Relaxed surfaces of TbMgRhIn3 (Pmma)

Miller indices refer to the conventional cell with roughly a = 8.4 Å, b = 4.3 Å, c = 7.4 Å. A slab's termination, or an adsorbate's site, needn't be the most stable one. Unless it was free, the lattice is the bulk crystal's, which may come from another functional.

A (212) slab (30 In, 10 Mg, 10 Rh and 10 Tb atoms), relaxed in r2SCAN+rVV10:
60
Lattice="11.0383 0 0 4.7839 10.0972 0 0 0 27.8094" pbc="T T F"
Tb 4.369 7.999 8.097
In 4.236 4.914 8.787
Mg 11.071 7.15 9.006
In 9.621 9.69 8.984
Mg 2.994 2.121 9.135
In 12.967 9.709 9.19
In 12.316 4.456 9.35
In 9.262 4.709 9.256
Rh 8.44 7.207 9.402
Rh 13.612 6.957 9.607
In 6.722 9.368 9.634
Tb 10.721 1.634 10.116
Tb 6.651 6.122 10.996
In 5.007 3.275 11.177
In 4.297 8.479 11.198
Rh 3.643 0.768 11.29
Mg 6.268 0.669 11.43
In 8.092 3.137 11.481
Mg 3.152 5.58 11.654
In 9.214 8.245 11.726
Rh 8.839 0.495 11.797
In 12.304 8.055 11.797
In 1.993 2.814 12.126
Tb 10.659 5.252 12.285
Tb 6.563 9.695 13.207
In 10.522 2.002 13.429
In 4.986 6.843 13.722
In 4.436 1.591 13.804
Rh 3.679 4.24 13.786
Mg 6.254 4.171 13.905
Mg 14.166 9.219 13.905
Rh 8.83 4.101 14.024
In 8.073 6.75 14.005
In 7.523 1.498 14.088
In 13.025 6.339 14.381
Tb 10.73 8.744 14.603
Tb 1.85 3.089 15.524
In 10.516 5.527 15.683
In 0.205 0.286 16.012
Rh 14.708 7.846 16.012
In 3.295 0.096 16.083
Mg 9.357 2.761 16.155
In 4.417 5.205 16.328
Mg 6.241 7.672 16.379
Rh 8.866 7.573 16.519
In 7.502 5.066 16.632
In 12.996 9.96 16.612
Tb 5.858 2.219 16.814
Tb 12.827 6.708 17.693
Rh 9.935 1.384 18.202
In 10.571 9.07 18.175
Rh 4.069 1.135 18.408
In 11.232 3.885 18.46
In 3.247 3.632 18.553
In 4.326 8.73 18.62
Mg 9.515 6.221 18.674
Mg 1.438 1.191 18.803
In 7.672 8.748 18.826
In 8.273 3.427 19.023
Tb 8.14 0.342 19.712

A (013) slab (30 In, 10 Mg, 10 Rh and 10 Tb atoms), relaxed in r2SCAN+rVV10:
60
Lattice="8.3089 0 0 0 14.6587 0 0 0 26.4208" pbc="T T F"
Rh 2.077 11.838 8.035
In 2.077 9.134 8.237
In 0.438 14.031 8.153
In 3.716 14.031 8.153
Mg 4.367 10.947 8.799
Mg 8.096 10.947 8.799
Tb 6.232 1.458 8.91
Tb 2.077 6.031 9.55
In 4.702 8.029 9.696
In 7.762 8.029 9.696
In 6.232 13.048 9.701
Rh 2.077 0.799 9.853
In 0.451 3.09 9.977
In 3.703 3.09 9.977
Rh 6.232 10.221 10.432
In 2.077 12.689 10.5
Tb 6.232 5.164 10.73
Mg 4.182 0.111 11.172
Mg 8.281 0.111 11.172
Tb 2.077 9.635 11.546
Rh 2.077 4.521 11.814
In 6.232 2.144 11.895
In 4.6 11.789 11.997
In 7.863 11.789 11.997
In 0.409 6.722 12.246
In 3.745 6.722 12.246
In 2.077 1.778 12.454
Rh 6.232 13.959 12.548
Tb 6.232 8.868 12.783
Mg 0 3.769 13.21
Mg 4.154 3.769 13.21
Tb 2.077 13.328 13.637
Rh 2.077 8.237 13.873
In 6.232 5.759 13.966
In 4.564 0.816 14.175
In 7.9 0.816 14.175
In 0.446 10.407 14.424
In 3.709 10.407 14.424
In 2.077 5.393 14.526
Rh 6.232 3.016 14.607
Tb 6.232 12.561 14.875
Mg 0.028 7.426 15.249
Mg 4.126 7.426 15.249
Tb 2.077 2.373 15.691
In 6.232 9.507 15.921
Rh 2.077 11.975 15.989
In 4.606 4.447 16.443
In 7.858 4.447 16.443
Rh 6.232 6.738 16.568
In 2.077 9.148 16.72
In 0.547 14.167 16.725
In 3.607 14.167 16.725
Tb 6.232 1.506 16.871
Tb 2.077 6.079 17.511
Mg 0.213 11.249 17.622
Mg 3.942 11.249 17.622
In 6.232 13.062 18.184
In 4.593 8.165 18.268
In 7.871 8.165 18.268
Rh 6.232 10.358 18.386
